Relaxed point defects in WS2 (P63/mmc)

Each is one defect in a periodic cell, named by the atoms that it adds and removes. Nearby atoms may have rearranged, and its site needn't be the most stable one. Unless it was free, the lattice is the bulk crystal's, which may come from another functional.

One S vacancy (S47W24), relaxed in r2SCAN:
71
Lattice="-9.5449 -5.5107 0 9.5449 -5.5107 0 0 0 13.0697" pbc="T T T"
S -3.183 -7.347 1.684
S 0 -7.346 1.682
S 3.183 -7.347 1.684
S -7.952 -4.593 1.682
S -4.772 -4.593 1.685
S -1.591 -4.591 1.685
S 1.591 -4.591 1.685
S 4.772 -4.593 1.685
S 7.952 -4.593 1.682
S -3.182 -1.837 1.685
S 0 -1.838 1.684
S 3.182 -1.837 1.685
W 0 -9.185 3.239
W -4.773 -6.429 3.245
W -1.591 -6.429 3.243
W 1.591 -6.429 3.243
W 4.773 -6.429 3.245
W -6.363 -3.674 3.243
W -3.182 -3.674 3.246
W 0 -3.674 3.245
W 3.182 -3.674 3.246
W 6.363 -3.674 3.243
W -1.591 -0.918 3.243
W 1.591 -0.918 3.243
S -1.589 -10.102 4.801
S 1.589 -10.102 4.801
S 0 -7.35 4.801
S -3.181 -7.348 4.804
S 3.181 -7.348 4.804
S -4.774 -4.592 4.805
S -1.591 -4.593 4.805
S 1.591 -4.593 4.805
S 4.774 -4.592 4.805
S -3.181 -1.836 4.805
S 0 -1.836 4.804
S 3.181 -1.836 4.805
S -3.1 -9.187 8.215
S 3.1 -9.187 8.215
S -1.548 -6.499 8.215
S 1.548 -6.499 8.215
S -7.993 -6.357 8.215
S -4.757 -6.438 8.192
S 4.757 -6.438 8.192
S 7.993 -6.357 8.215
S -3.182 -3.674 8.182
S 0 -3.656 8.192
S 3.182 -3.674 8.182
W -6.366 -7.339 9.742
W 6.366 -7.339 9.742
W -4.782 -4.594 9.742
W -1.585 -4.6 9.742
W 1.585 -4.6 9.742
W 4.782 -4.594 9.742
W -1.526 -10.066 9.812
W 1.526 -10.066 9.812
W -3.157 -7.362 9.765
W 0 -7.422 9.812
W 3.157 -7.362 9.765
W 0 -1.809 9.765
S -7.944 -6.411 11.328
S -4.772 -6.429 11.299
S -1.57 -6.43 11.328
S 1.57 -6.43 11.328
S 4.772 -6.429 11.299
S 7.944 -6.411 11.328
S -6.374 -3.692 11.328
S -3.182 -3.674 11.294
S 0 -3.673 11.299
S 3.182 -3.674 11.294
S 6.374 -3.692 11.328
S 0 -9.185 11.412
